Relaxed structures from a DFT study of these cases:
- an O vacancy with added NH near the interface of amorphous Al2O3 on amorphous In3GaZn2O8
- an O vacancy near the interface of amorphous Al2O3 on amorphous In3GaZn2O8

They can include metastable forms and reference structures, such as a clean host or a free molecule. Learned potentials proposed many of the starting structures, and made any amorphous part.

A periodic cell (Al52Ga10HIn30NO157Zn20), relaxed in r2SCAN:
271
Lattice="11 0 0 0 11 0 0 0 26.1985" pbc="T T T"
O 0.365 10.134 0.196
In 8.301 3.503 0.311
O 7.517 9.451 0.262
In 2.53 3.763 0.611
O 5.565 7.118 0.622
Zn 6.877 0.207 0.832
Zn 3.551 0.382 0.771
O 9.252 5.187 0.99
Ga 5.732 5.228 1.061
In 3.485 7.455 1.097
In 9.381 9.144 1.127
O 5.949 3.176 1.161
O 1.335 7.774 1.178
O 3.849 5.213 1.424
In 0.107 6.063 1.433
Zn 0.035 2.482 1.578
O 9.167 2.266 1.712
O 3.278 9.708 1.728
O 3.292 2.069 1.917
Zn 1.338 9.751 1.95
O 1.031 4.017 2.273
O 9.429 7.504 2.442
O 5.843 0.118 2.472
O 0.856 0.84 2.553
O 8.848 10.554 2.595
Zn 8.463 5.718 2.686
In 5.322 2.136 2.825
O 6.532 5.622 2.772
O 3.954 7.287 3.158
Zn 4.122 5.206 3.414
Ga 10.337 0.142 3.503
Ga 2.337 1.567 3.462
Zn 8.863 2.762 3.529
O 0.581 6.547 3.633
O 0.241 9.479 3.631
In 4.307 9.495 3.55
O 7.158 1.992 3.958
O 9.446 4.534 4.025
Ga 10.191 7.756 4.143
O 4.708 3.554 4.242
O 6.165 8.942 4.222
In 7.279 10.718 4.179
O 3.57 0.418 4.277
In 0.654 4.466 4.324
Zn 2.334 7.155 4.29
O 10.025 1.529 4.619
In 6.434 6.904 4.574
O 2.664 5.321 4.834
O 1.779 2.606 4.876
O 8.547 7.157 5.058
O 2.985 8.75 5.214
Zn 1.205 9.503 5.356
O 8.848 10.175 5.609
In 6.351 2.899 5.66
O 6.867 5.011 5.698
O 10.866 8.13 5.912
O 6.381 0.517 6.018
Zn 4.335 0.522 6.054
In 3.199 3.885 6.148
In 8.974 5.039 6.072
O 0.119 4.862 6.33
O 5.196 6.973 6.295
In 9.153 1.059 6.493
Zn 1.219 1.586 6.489
O 4.557 2.387 6.642
O 8.172 2.985 6.788
O 1.277 10.667 6.842
In 8.89 8.44 6.889
Zn 0.422 6.599 7.068
In 3.922 8.311 7.129
Zn 5.891 5.513 7.33
O 10.668 1.897 7.529
O 4.323 10.35 7.637
O 2.155 2.862 7.698
O 9.399 6.467 7.676
O 1.825 7.801 7.864
In 6.454 10.796 8.041
O 4.211 4.735 8.088
O 7.193 8.776 8.066
Ga 0.963 9.508 8.203
O 8.382 0.587 8.432
In 4.012 2.589 8.723
O 10.212 9.203 8.798
O 5.969 1.763 8.948
In 7.817 2.813 8.895
O 6.88 4.856 8.93
In 0.409 3.046 9.018
Zn 8.676 5.653 9.27
O 4.388 8.095 9.265
O 9.529 3.916 9.713
Zn 2.366 7.571 9.803
O 1.825 9.722 9.835
In 3.962 10.168 9.9
O 3.258 1.145 10.047
In 4.895 5.225 10.042
In 6.588 8.231 10.009
In 9.293 0.137 10.235
O 6.081 10.282 10.229
Ga 10.207 8.103 10.341
O 10.858 1.452 10.439
O 1.845 3.7 10.354
O 8.555 7.247 10.441
O 0.599 6.96 10.575
Zn 1.482 0.482 10.68
O 4.654 3.297 10.778
Zn 6.017 1.638 10.943
O 8.018 1.769 10.9
O 3.26 6.321 11.033
O 6.057 6.503 11.183
Ga 3.013 2.738 11.584
O 9.928 9.544 11.56
In 1.483 5.307 11.673
In 9.406 3.051 11.833
O 3.712 9.512 12.013
Zn 7.934 6.376 12.146
In 4.508 7.463 12.339
O 2.092 1.293 12.359
O 10.865 4.361 12.567
O 8.012 4.517 12.556
O 6.256 8.601 12.645
O 5.312 1.231 12.673
O 2.78 4.095 12.845
Zn 5.485 10.358 12.812
H 5.524 4.09 12.938
O 9.998 1.481 13.279
Ga 9.942 8.923 13.334
O 8.689 7.563 13.514
Ga 0.814 1.387 13.635
In 2.416 9.404 13.635
O 0.608 8.193 13.749
N 5.61 4.003 13.953
O 3.376 7.514 14.021
Ga 5.842 2.124 14.183
Al 0.044 4.249 14.303
Al 7.581 4.244 14.257
Zn 3.745 4.469 14.407
O 7.654 2.457 14.556
In 7.122 8.522 14.578
O 1.212 10.847 14.552
O 6.322 10.455 14.663
O 0.858 2.785 14.802
O 1.193 5.454 14.815
O 9.4 9.924 14.822
O 9.438 4.543 14.999
In 9.101 1.101 15.214
Al 0.755 7.109 15.153
O 7.259 5.701 15.365
O 3.1 9.452 15.682
O 5.186 1.606 15.897
O 3.958 5.812 15.914
O 10.157 7.265 15.935
Al 3.638 7.69 15.888
O 5.593 7.692 15.911
Al 8.938 5.956 15.988
Al 6.091 0.092 16.264
O 2.914 3.542 16.282
Al 9.705 8.984 16.346
Al 1.79 10.5 16.258
Al 5.702 5.858 16.357
O 1.925 7.144 16.439
Al 2.201 5.26 16.538
Al 1.161 2.619 16.58
O 8.019 8.497 16.633
O 7.774 0.401 16.788
O 10.308 2.021 16.753
O 2.02 1.115 16.868
Al 4.442 2.882 16.943
O 0.248 9.721 16.948
O 0.499 4.266 17.131
O 5.679 4.175 17.155
O 5.458 9.884 17.386
Al 9.713 3.548 17.475
O 8.829 5.135 17.549
Al 6.464 8.287 17.484
O 7.961 2.872 17.877
O 3.926 7.787 17.89
O 6.562 6.404 17.951
Al 7.191 4.457 18.101
O 2.551 10.24 18.223
O 2.454 5.319 18.34
Al 7.865 1.207 18.356
O 4.152 2.023 18.439
Al 4.074 9.441 18.371
Al 2.488 1.111 18.711
Al 0.794 9.61 18.684
O 1.363 2.551 18.779
Al 2.668 6.972 18.84
Al 1.065 4.383 19.041
O 6.424 0.596 19.202
O 1.287 7.997 19.184
O 6.768 8.561 19.244
O 10.107 3.471 19.27
O 10.106 9.089 19.284
O 9.274 0.864 19.386
O 10.982 5.736 19.506
O 0.748 0.201 19.575
Al 10.83 1.841 19.556
Al 7.16 6.826 19.673
Al 5.017 1.551 19.947
O 7.427 4.757 19.869
Al 10.622 7.436 19.927
Al 9.369 5.043 20.009
O 8.867 6.819 20.043
O 4.492 9.401 20.16
Al 6.34 10.002 20.317
Al 9.434 10.341 20.288
O 3.312 0.887 20.4
O 3.4 6.79 20.464
O 1.837 4.288 20.835
O 5.845 2.861 20.931
O 5.888 6.423 20.868
O 7.93 10.198 21.107
O 0.403 1.91 21.287
Al 6.066 4.673 21.293
Al 4.763 7.784 21.257
O 5.515 0.387 21.425
Al 0.907 0.197 21.482
Al 3.746 10.499 21.507
Al 2.91 5.508 21.557
O 0.087 7.451 21.646
O 2.037 9.838 21.569
O 9.713 4.693 21.73
O 10.37 10.406 21.762
O 6.111 8.787 21.97
Al 1.37 3.106 22.06
O 4.319 4.595 22.175
Al 6.389 1.735 22.255
Al 1.661 8.156 22.388
Al 0.103 5.775 22.547
O 3.59 8.258 22.573
O 8.086 2.154 22.691
O 1.885 6.316 22.736
Al 7.523 9.497 22.671
O 7.115 4.789 22.811
Al 8.677 3.886 22.909
O 2.757 2.409 22.969
O 0.665 4.075 23.29
O 3.921 10.897 23.334
O 0.972 0.43 23.458
Al 4.1 3.434 23.506
O 8.961 8.857 23.487
Al 10.428 9.977 23.456
O 5.541 2.393 23.68
O 7.001 10.972 23.653
Al 2.608 0.892 23.894
O 0.725 8.8 23.878
O 10.115 5.966 23.998
O 4.98 6.389 24.096
Al 8.316 1.212 24.231
Al 6.53 5.713 24.235
Al 4.098 7.849 24.199
Al 5.345 10.737 24.382
Al 9.272 7.376 24.49
O 9.767 0.283 24.575
O 9.262 3.515 24.55
O 7.554 7.061 24.836
O 5.342 9.034 24.823
Al 10.962 4.096 24.894
O 3.977 3.405 25.287
O 2.787 8.033 25.349
Al 0.459 0.709 25.353
O 2.289 0.778 25.58
Al 5.647 2.591 25.601
O 6.561 4.554 25.574
Al 0.996 8.448 25.648
O 7.413 1.753 25.655
O 5.141 0.744 25.834
O 0.328 2.456 25.806
Al 6.529 8.161 25.824
O 10.223 7.855 25.884
O 1.035 5.033 25.973

A periodic cell (Al52Ga10HIn30NO157Zn20), relaxed in r2SCAN:
271
Lattice="11 0 0 0 11 0 0 0 26.1985" pbc="T T T"
O 7.523 9.442 0.25
O 0.369 10.128 0.191
In 8.308 3.495 0.299
In 2.538 3.757 0.593
O 5.577 7.112 0.614
Zn 6.877 0.193 0.821
Zn 3.554 0.374 0.757
Ga 5.741 5.222 1.047
O 9.262 5.179 0.984
O 5.956 3.166 1.149
In 3.496 7.451 1.084
In 9.386 9.138 1.115
O 1.344 7.768 1.17
O 3.858 5.208 1.408
In 0.115 6.058 1.427
Zn 0.043 2.488 1.565
O 9.177 2.263 1.705
O 3.284 9.703 1.72
O 3.297 2.065 1.902
Zn 1.343 9.742 1.941
O 1.038 4.021 2.268
O 9.432 7.502 2.439
O 5.848 0.114 2.465
O 0.861 0.841 2.538
O 8.851 10.548 2.586
Zn 8.466 5.718 2.672
In 5.327 2.132 2.813
O 6.535 5.615 2.764
O 3.961 7.283 3.148
Ga 2.341 1.567 3.446
Zn 4.126 5.202 3.396
Ga 10.344 0.145 3.481
Zn 8.868 2.763 3.518
In 4.312 9.494 3.542
O 0.582 6.551 3.636
O 0.245 9.48 3.623
O 7.164 1.991 3.95
O 9.448 4.536 4.019
Ga 10.19 7.761 4.142
O 4.711 3.551 4.228
O 6.171 8.94 4.207
In 7.283 10.716 4.171
O 3.571 0.418 4.268
In 0.655 4.469 4.319
Zn 2.341 7.157 4.28
O 10.027 1.524 4.608
In 6.434 6.904 4.563
O 2.67 5.323 4.821
O 1.78 2.606 4.86
O 8.546 7.16 5.059
O 2.999 8.746 5.212
Zn 1.215 9.497 5.343
In 6.357 2.903 5.647
O 8.838 10.169 5.613
O 6.859 5.016 5.693
O 10.864 8.139 5.913
Zn 4.338 0.525 6.044
O 6.381 0.515 6.012
In 3.205 3.883 6.125
In 8.972 5.05 6.06
O 0.119 4.86 6.33
O 5.231 7.009 6.311
In 9.149 1.061 6.477
Zn 1.23 1.575 6.468
O 4.564 2.392 6.628
O 8.183 2.994 6.775
O 1.309 10.661 6.828
In 8.876 8.446 6.898
Zn 0.422 6.605 7.057
In 3.931 8.323 7.139
Zn 5.892 5.524 7.329
O 10.683 1.851 7.526
O 4.32 10.365 7.64
O 2.159 2.863 7.671
O 9.398 6.476 7.668
O 1.834 7.806 7.857
In 6.448 10.807 8.045
O 4.211 4.751 8.081
O 7.214 8.803 8.136
Ga 0.966 9.512 8.188
O 8.376 0.606 8.415
In 4.016 2.606 8.703
O 10.216 9.215 8.791
O 5.966 1.78 8.936
In 7.812 2.82 8.88
O 6.879 4.861 8.928
In 0.404 3.056 8.977
Zn 8.667 5.666 9.257
O 4.392 8.127 9.296
O 9.529 3.924 9.688
Zn 2.37 7.577 9.791
O 1.82 9.735 9.826
In 3.951 10.198 9.901
O 3.227 1.176 10.042
In 4.906 5.231 10.042
In 6.6 8.289 10.102
In 9.288 0.134 10.204
O 6.061 10.352 10.244
O 1.834 3.697 10.318
Ga 10.208 8.106 10.332
O 10.834 1.476 10.44
O 8.559 7.245 10.444
O 0.599 6.96 10.551
Zn 1.443 0.473 10.674
O 4.652 3.299 10.751
O 8.017 1.768 10.888
Zn 6.022 1.675 10.953
O 3.258 6.325 11.021
O 6.057 6.49 11.216
Ga 3.004 2.692 11.524
O 9.928 9.555 11.542
In 1.483 5.298 11.633
In 9.438 3.026 11.791
O 3.719 9.571 12.022
Zn 7.947 6.338 12.129
O 2.073 1.267 12.348
In 4.494 7.507 12.309
O 10.869 4.356 12.55
O 8.003 4.477 12.556
O 6.261 8.661 12.557
O 5.321 1.341 12.723
O 2.783 4.053 12.776
Zn 5.483 10.434 12.82
O 10.002 1.499 13.296
H 5.488 4.45 13.264
Ga 9.938 8.924 13.317
O 8.68 7.568 13.467
Ga 0.816 1.369 13.644
In 2.417 9.413 13.633
O 0.609 8.191 13.708
O 3.36 7.517 13.988
Ga 5.83 2.241 14.235
N 5.552 4.166 14.245
Al 0.077 4.228 14.282
Al 7.761 4.237 14.284
Zn 3.483 4.305 14.459
In 7.097 8.48 14.538
O 7.655 2.474 14.55
O 6.322 10.414 14.641
O 1.207 10.834 14.562
O 0.904 2.778 14.797
O 1.212 5.444 14.781
O 9.402 9.92 14.808
O 9.494 4.535 15.008
Al 0.779 7.109 15.111
In 9.094 1.083 15.208
O 7.366 5.708 15.303
O 3.097 9.419 15.677
O 5.585 7.522 15.811
O 5.191 1.583 15.899
Al 5.624 5.574 15.863
O 3.841 5.765 15.854
O 10.186 7.273 15.894
Al 3.632 7.638 15.878
Al 8.982 5.981 16.011
Al 6.096 0.046 16.247
O 2.9 3.502 16.301
Al 9.692 8.97 16.328
Al 1.792 10.469 16.266
O 1.897 7.142 16.438
Al 1.151 2.597 16.599
Al 2.159 5.258 16.565
O 8.006 8.425 16.582
O 10.298 2.029 16.734
O 7.773 0.401 16.77
O 2.007 1.087 16.87
O 0.239 9.705 16.946
Al 4.449 2.862 16.953
O 5.677 4.172 17.072
O 0.507 4.266 17.12
O 5.473 9.789 17.314
Al 6.441 8.115 17.444
Al 9.693 3.544 17.479
O 8.865 5.143 17.546
O 7.934 2.908 17.856
O 3.941 7.749 17.861
O 6.641 6.368 18.015
Al 7.163 4.553 18.068
O 2.566 10.209 18.21
Al 7.849 1.233 18.333
Al 4.098 9.406 18.336
O 4.144 2.015 18.444
O 2.448 5.305 18.35
Al 2.482 1.084 18.708
Al 0.801 9.581 18.676
O 1.358 2.537 18.757
Al 2.689 6.956 18.841
Al 1.059 4.37 19.049
O 6.407 0.583 19.16
O 1.301 7.976 19.189
O 6.768 8.553 19.21
O 10.112 3.457 19.263
O 10.115 9.069 19.281
O 9.268 0.859 19.356
Al 10.829 1.828 19.543
O 10.977 5.72 19.511
O 0.754 0.185 19.555
Al 7.182 6.841 19.69
Al 5.014 1.533 19.945
O 7.451 4.718 19.878
Al 10.628 7.419 19.936
Al 9.359 5.027 20.016
O 8.88 6.812 20.088
O 4.496 9.381 20.135
Al 6.345 9.984 20.276
Al 9.434 10.335 20.263
O 3.306 0.866 20.395
O 3.424 6.769 20.458
O 1.844 4.272 20.831
O 5.849 2.838 20.927
O 5.912 6.409 20.883
O 7.93 10.194 21.08
Al 4.781 7.766 21.247
O 0.412 1.896 21.27
Al 6.097 4.653 21.274
O 5.522 0.366 21.402
Al 0.915 0.182 21.463
Al 3.753 10.469 21.491
Al 2.928 5.488 21.551
O 2.038 9.819 21.557
O 9.731 4.67 21.733
O 0.102 7.436 21.651
O 10.37 10.403 21.742
O 6.12 8.776 21.954
Al 1.377 3.089 22.053
Al 6.398 1.709 22.244
O 4.335 4.576 22.168
Al 1.673 8.141 22.381
Al 0.12 5.758 22.541
O 3.602 8.252 22.559
Al 7.533 9.488 22.646
O 8.095 2.135 22.683
O 1.905 6.301 22.728
O 7.127 4.766 22.808
Al 8.685 3.864 22.901
O 2.766 2.39 22.957
O 0.683 4.061 23.287
O 3.929 10.88 23.318
O 0.975 0.417 23.442
Al 10.439 9.972 23.437
Al 4.112 3.412 23.491
O 8.97 8.849 23.469
O 7.008 10.96 23.635
O 5.549 2.367 23.672
Al 2.613 0.872 23.876
O 0.733 8.793 23.87
O 10.141 5.955 24
O 4.991 6.382 24.092
Al 8.32 1.194 24.222
Al 6.54 5.702 24.221
Al 4.106 7.842 24.186
Al 5.352 10.726 24.368
O 9.271 3.507 24.544
Al 9.287 7.368 24.474
O 9.776 0.271 24.566
O 7.567 7.05 24.821
O 5.35 9.024 24.812
Al 10.968 4.101 24.884
Al 0.465 0.702 25.343
O 3.988 3.392 25.273
O 2.795 8.027 25.338
O 2.295 0.761 25.562
O 7.421 1.74 25.646
Al 5.654 2.575 25.59
O 6.571 4.548 25.566
Al 1.002 8.441 25.639
O 5.149 0.729 25.825
O 0.341 2.451 25.797
Al 6.539 8.15 25.806
O 10.229 7.848 25.875
O 1.044 5.03 25.968

A periodic cell (Al52Ga10HIn30NO157Zn20), relaxed in r2SCAN:
271
Lattice="11 0 0 0 11 0 0 0 26.1985" pbc="T T T"
O 7.532 9.467 0.25
O 0.333 10.066 0.211
In 8.251 3.512 0.373
In 2.54 3.727 0.642
O 5.545 7.149 0.643
Zn 6.933 0.233 0.814
Zn 3.599 0.322 0.77
O 9.216 5.175 1.022
Ga 5.723 5.252 1.053
In 3.464 7.437 1.104
In 9.393 9.113 1.078
O 5.955 3.181 1.155
O 1.313 7.726 1.171
O 3.841 5.202 1.417
In 0.078 6.024 1.418
Zn 0.036 2.403 1.626
O 9.168 2.232 1.7
O 3.266 9.661 1.736
O 3.282 2.021 1.911
Zn 1.33 9.716 1.959
O 1.031 3.951 2.283
O 5.839 0.1 2.428
O 9.425 7.49 2.402
O 0.847 0.771 2.57
O 8.84 10.525 2.562
Zn 8.442 5.723 2.719
In 5.313 2.111 2.795
O 6.51 5.609 2.766
O 3.936 7.242 3.168
Zn 4.1 5.168 3.413
Ga 10.304 0.081 3.525
Ga 2.323 1.528 3.463
Zn 8.853 2.736 3.514
O 0.547 6.489 3.612
O 0.225 9.425 3.626
In 4.275 9.445 3.561
O 7.148 1.971 3.927
O 9.425 4.503 4.025
Ga 10.177 7.721 4.104
In 7.251 10.692 4.129
O 4.682 3.51 4.221
O 6.136 8.916 4.226
O 3.546 0.366 4.261
In 0.623 4.413 4.329
Zn 2.293 7.101 4.266
O 10.039 1.521 4.593
In 6.381 6.871 4.565
O 2.624 5.271 4.818
O 1.763 2.554 4.888
O 8.516 7.113 4.995
O 2.921 8.7 5.191
Zn 1.155 9.467 5.367
O 8.867 10.167 5.518
In 6.314 2.861 5.628
O 6.832 4.977 5.678
O 10.827 8.075 5.888
Zn 4.298 0.482 6.031
O 6.347 0.496 5.965
In 8.933 4.998 6.068
In 3.161 3.857 6.154
O 0.081 4.81 6.34
O 5.111 6.89 6.255
In 9.139 1.05 6.444
Zn 1.193 1.545 6.51
O 4.52 2.345 6.625
O 8.14 2.952 6.75
In 8.862 8.405 6.792
O 1.255 10.621 6.855
Zn 0.356 6.553 7.079
In 3.847 8.246 7.083
Zn 5.853 5.463 7.315
O 10.64 1.825 7.561
O 4.29 10.278 7.581
O 2.11 2.842 7.708
O 9.337 6.439 7.661
O 1.743 7.758 7.868
O 7.117 8.725 7.857
O 4.149 4.69 8.041
In 6.395 10.754 7.977
Ga 0.933 9.479 8.227
O 8.315 0.539 8.33
In 3.974 2.515 8.699
O 10.158 9.21 8.798
O 5.929 1.699 8.95
In 7.76 2.775 8.854
O 6.823 4.81 8.904
In 0.371 3.073 9.003
O 4.315 7.995 9.177
Zn 8.633 5.595 9.282
O 9.457 3.843 9.653
In 6.494 8.088 9.734
Zn 2.235 7.515 9.812
O 3.223 1.015 9.915
O 1.785 9.645 9.873
In 3.944 10.072 9.879
In 4.692 5.219 10.001
In 9.287 0.022 10.058
O 6.076 10.122 10.139
O 10.814 1.388 10.397
O 1.744 3.798 10.386
O 8.454 7.256 10.36
Ga 10.117 8.085 10.351
Zn 1.488 0.484 10.649
O 0.466 6.912 10.581
O 4.555 3.262 10.721
O 7.975 1.649 10.832
Zn 5.942 1.574 10.92
O 5.949 6.484 11.041
O 3.138 6.334 11.061
O 9.857 9.552 11.518
Ga 2.925 2.883 11.589
In 9.481 2.673 11.756
In 1.317 5.379 11.85
O 3.833 9.494 12.022
Zn 7.752 6.774 12.174
O 2.112 1.367 12.285
H 6.962 4.527 12.254
In 4.498 7.409 12.319
O 10.697 4.08 12.443
O 7.862 4.771 12.54
O 5.441 1.139 12.68
O 6.33 8.374 12.738
Zn 5.639 10.248 12.822
O 2.755 4.169 12.882
O 10.119 1.272 13.287
Ga 9.983 9.087 13.332
O 8.82 7.652 13.534
Ga 0.921 1.439 13.651
O 0.674 8.448 13.745
In 2.55 9.46 13.671
O 0.814 5.734 13.99
O 3.425 7.507 14.031
Ga 5.893 2.214 14.113
N 5.728 4.059 14.142
Al 10.924 4.261 14.162
Zn 3.949 4.607 14.24
O 7.79 2.466 14.348
Al 7.577 4.301 14.331
O 1.45 10.972 14.586
O 0.889 2.912 14.74
In 7.185 8.414 14.672
O 6.378 10.335 14.672
O 9.466 9.981 14.883
O 9.403 4.563 15.002
Al 0.749 7.143 14.957
In 9.142 1.117 15.206
O 7.343 5.848 15.382
O 5.27 1.575 15.848
O 3.102 9.379 15.753
O 10.231 7.303 15.908
Al 3.65 7.629 15.898
O 4.034 5.786 15.964
Al 9.013 6.015 16.016
O 5.612 7.682 15.984
Al 6.139 0.062 16.234
O 1.914 6.894 16.222
O 2.975 3.526 16.322
Al 1.866 10.533 16.3
Al 5.774 5.836 16.362
Al 9.782 9.004 16.366
Al 1.234 2.678 16.507
O 10.382 2.081 16.697
Al 2.399 5.205 16.702
O 8.098 8.494 16.691
O 7.808 0.433 16.767
O 2.046 1.165 16.888
Al 4.554 2.874 16.881
O 0.32 9.75 16.958
O 0.617 4.334 17.058
O 5.758 4.179 17.204
Al 9.78 3.581 17.443
O 5.505 9.877 17.4
Al 6.525 8.284 17.515
O 8.901 5.168 17.562
O 8.041 2.905 17.856
O 3.846 7.782 17.896
O 6.617 6.408 17.987
Al 7.256 4.48 18.131
O 2.597 10.296 18.231
Al 7.907 1.238 18.334
O 4.235 2.044 18.406
Al 4.094 9.439 18.352
O 2.529 5.331 18.463
Al 2.569 1.184 18.695
Al 0.839 9.65 18.695
O 1.427 2.595 18.832
Al 2.696 6.988 18.965
Al 1.093 4.399 19.091
O 6.477 0.627 19.186
O 10.197 3.51 19.224
O 1.32 8.033 19.191
O 6.795 8.568 19.271
O 10.135 9.115 19.267
O 9.318 0.901 19.362
O 0.022 5.782 19.467
O 0.766 0.219 19.595
Al 10.884 1.865 19.556
Al 7.194 6.838 19.707
Al 5.079 1.592 19.939
O 7.486 4.774 19.892
Al 10.647 7.469 19.923
Al 9.418 5.069 19.977
O 8.905 6.843 20.061
O 4.515 9.411 20.155
Al 6.365 10.037 20.298
Al 9.466 10.376 20.266
O 3.361 0.942 20.383
O 3.412 6.815 20.565
O 1.818 4.341 20.913
O 5.912 6.436 20.894
O 5.889 2.886 20.955
O 7.958 10.23 21.082
O 0.413 1.922 21.302
Al 6.114 4.683 21.323
Al 4.799 7.813 21.306
O 5.557 0.417 21.399
Al 0.922 0.209 21.486
Al 3.783 10.552 21.475
O 0.133 7.461 21.639
O 2.076 9.869 21.57
O 9.812 4.658 21.657
Al 2.921 5.528 21.654
O 10.387 10.41 21.755
O 6.132 8.83 21.997
Al 1.355 3.119 22.096
O 4.338 4.603 22.219
Al 6.467 1.74 22.284
Al 1.685 8.178 22.402
Al 0.091 5.778 22.543
O 3.595 8.274 22.605
O 8.137 2.283 22.692
Al 7.539 9.583 22.665
O 7.158 4.858 22.838
O 1.864 6.323 22.822
O 2.743 2.416 23.004
Al 8.785 4.069 22.976
O 0.63 4.062 23.347
O 3.965 10.93 23.3
Al 10.42 9.992 23.448
O 0.984 0.43 23.456
Al 4.111 3.417 23.518
O 8.95 8.894 23.487
O 7.028 0.08 23.605
O 5.562 2.407 23.688
O 9.82 5.901 23.804
Al 2.627 0.866 23.89
O 0.722 8.816 23.876
O 4.964 6.42 24.123
Al 8.455 1.425 24.247
Al 6.516 5.752 24.247
Al 4.101 7.891 24.227
Al 9.21 7.378 24.439
Al 5.389 10.785 24.355
O 9.794 0.308 24.583
O 9.311 3.369 24.602
O 5.338 9.086 24.837
O 7.515 7.104 24.86
Al 0.034 3.861 24.967
O 3.972 3.383 25.301
Al 0.501 0.61 25.362
O 2.776 8.032 25.362
O 2.324 0.622 25.568
Al 5.65 2.58 25.597
O 6.56 4.59 25.583
Al 0.986 8.405 25.636
O 7.423 1.776 25.661
O 5.158 0.755 25.829
O 10.229 7.77 25.819
Al 6.505 8.199 25.841
O 0.432 2.336 25.864
O 0.988 4.954 25.982
